Relaxed structures: I4/mmm Pt2Si(112) on Pnma IrSi(010)

3 cells of Pt2Si(112) on 2 of IrSi(010), with [1-10] along [100]; the film is strained by +2.1% and −0.7% in the plane and −0.7% along its normal. The learned potential PET-MAD placed the film on the substrate, for up to three pairs of terminations. DFT then relaxed up to 6 Å on each side of the interface, with the rest of the substrate held and the rest of the film rigid, and the same atoms of each slab alone.

The interface (32 Ir, 36 Pt and 50 Si atoms), relaxed in r2SCAN+rVV10:
118
Lattice="5.5291 0 0 0 12.4874 0 0 0 38.4" pbc="T T F"
Si 1.036 3.378 7.516
Si 3.8 5.994 7.514
Si 1.036 9.621 7.516
Si 3.8 12.238 7.514
Ir 0.09 1.271 7.64
Ir 2.854 1.856 7.633
Ir 0.09 7.515 7.64
Ir 2.854 8.1 7.633
Ir 2.785 4.443 8.937
Ir 0.021 4.923 8.938
Ir 2.785 10.687 8.937
Ir 0.021 11.167 8.938
Si 1.761 0.394 9.056
Si 4.521 2.734 9.06
Si 1.761 6.637 9.056
Si 4.521 8.977 9.06
Ir 5.517 1.284 10.717
Ir 2.751 1.839 10.719
Si 1.008 3.557 10.685
Si 3.772 5.809 10.686
Ir 5.517 7.527 10.717
Ir 2.751 8.083 10.719
Si 1.008 9.801 10.685
Si 3.772 12.053 10.686
Si 1.762 0.397 12.324
Si 4.526 2.725 12.324
Ir 2.748 4.4 12.324
Ir 5.512 4.966 12.324
Si 1.762 6.641 12.324
Si 4.526 8.969 12.324
Ir 2.748 10.643 12.324
Ir 5.512 11.21 12.324
Ir 0.005 1.272 13.94
Ir 2.767 1.853 13.934
Ir 5.508 7.507 13.925
Ir 2.744 8.091 13.943
Si 3.769 12.067 13.949
Si 0.999 3.553 13.961
Si 3.728 5.854 13.963
Si 0.973 9.74 13.954
Si 1.778 0.344 15.501
Si 4.504 2.792 15.488
Ir 2.726 4.435 15.606
Ir 5.48 5.009 15.634
Si 1.724 6.7 15.615
Si 4.5 8.91 15.589
Ir 2.741 10.601 15.614
Ir 5.518 11.17 15.59
Ir 0.069 1.263 16.982
Ir 2.817 1.863 17.104
Si 1.022 3.461 17.148
Si 3.792 12.172 17.1
Si 0.969 9.739 17.247
Si 3.693 5.853 17.266
Ir 5.473 7.549 17.325
Ir 2.699 8.039 17.375
Ir 5.407 4.853 18.611
Ir 2.682 10.78 18.561
Si 4.567 2.575 18.679
Ir 5.461 11.405 18.68
Ir 2.696 4.289 18.761
Si 4.461 9.144 18.76
Si 1.738 0.548 18.868
Si 1.622 6.52 18.898
Pt 5.506 1.428 20.577
Si 3.954 11.972 20.567
Pt 2.781 1.716 20.687
Si 4.229 3.958 20.704
Pt 2.788 5.974 20.931
Pt 5.468 9.908 20.944
Pt 0.044 6.06 20.966
Si 4.133 7.933 21.025
Pt 2.703 9.842 21.03
Si 1.367 1.656 22.683
Pt 0.009 3.681 22.736
Pt 2.779 3.727 22.775
Pt 2.764 12.125 22.772
Pt 5.515 12.086 22.789
Si 1.385 5.753 22.901
Si 1.35 10.073 22.914
Pt 2.727 7.884 22.989
Pt 0.027 7.952 22.985
Pt 2.756 1.681 24.798
Pt 5.527 1.675 24.799
Si 4.152 3.718 24.789
Pt 5.513 5.807 24.85
Si 4.139 12.128 24.792
Pt 2.781 5.796 24.864
Si 4.142 7.911 24.892
Pt 2.767 10.03 24.852
Pt 5.492 10.034 24.88
Si 1.379 1.691 26.83
Pt 0.004 3.772 26.827
Pt 2.754 3.772 26.826
Si 1.379 5.853 26.83
Pt 0.004 7.935 26.827
Pt 2.754 7.934 26.826
Si 1.379 10.015 26.83
Pt 0.004 12.097 26.827
Pt 2.754 12.096 26.826
Pt 5.513 1.749 28.808
Pt 2.773 1.75 28.808
Pt 2.773 5.913 28.808
Pt 5.513 5.911 28.808
Pt 2.773 10.075 28.808
Pt 5.513 10.073 28.808
Si 4.145 3.824 28.858
Si 4.145 7.987 28.858
Si 4.145 12.149 28.858
Pt 0.041 3.856 30.734
Pt 2.727 3.858 30.736
Pt 0.041 8.018 30.734
Pt 2.727 8.021 30.736
Pt 0.041 12.181 30.734
Pt 2.727 12.183 30.736
Si 1.382 1.775 30.855
Si 1.382 5.937 30.855
Si 1.382 10.1 30.855

The strained slab of I4/mmm Pt2Si(112) alone (36 Pt and 18 Si atoms), relaxed in r2SCAN+rVV10:
54
Lattice="5.5291 0 0 0 12.4874 0 0 0 24" pbc="T T F"
Si 4.156 3.773 6.993
Si 4.156 7.935 6.993
Si 4.156 12.098 6.993
Pt 2.829 1.691 7.13
Pt 5.483 1.691 7.13
Pt 2.829 5.854 7.13
Pt 5.483 5.854 7.13
Pt 2.829 10.016 7.13
Pt 5.483 10.016 7.13
Si 1.391 1.698 9.008
Pt 0.027 3.779 9.04
Pt 2.756 3.778 9.04
Si 1.391 5.86 9.008
Pt 0.027 7.941 9.04
Pt 2.756 7.941 9.04
Si 1.391 10.023 9.008
Pt 0.027 12.104 9.04
Pt 2.756 12.103 9.04
Pt 0 1.709 11.015
Pt 2.783 1.709 11.015
Si 4.156 3.791 10.997
Pt 0 5.872 11.015
Pt 2.783 5.871 11.015
Si 4.156 7.954 10.997
Pt 0 10.034 11.015
Pt 2.783 10.034 11.015
Si 4.156 12.116 10.997
Si 1.391 1.722 13.003
Pt 0.016 3.804 13
Pt 2.766 3.803 13
Si 1.391 5.885 13.003
Pt 0.016 7.967 13
Pt 2.766 7.966 13
Si 1.391 10.047 13.003
Pt 0.016 12.129 13
Pt 2.766 12.128 13
Pt 2.785 1.782 14.981
Pt 5.525 1.78 14.981
Si 4.157 3.856 15.031
Pt 2.785 5.944 14.981
Pt 5.525 5.943 14.981
Si 4.157 8.019 15.031
Pt 2.785 10.107 14.981
Pt 5.525 10.105 14.981
Si 4.157 12.181 15.031
Pt 0.053 3.887 16.907
Pt 2.739 3.89 16.909
Pt 0.053 8.05 16.907
Pt 2.739 8.052 16.909
Pt 0.053 12.212 16.907
Pt 2.739 12.215 16.909
Si 1.394 1.807 17.029
Si 1.394 5.969 17.029
Si 1.394 10.132 17.029
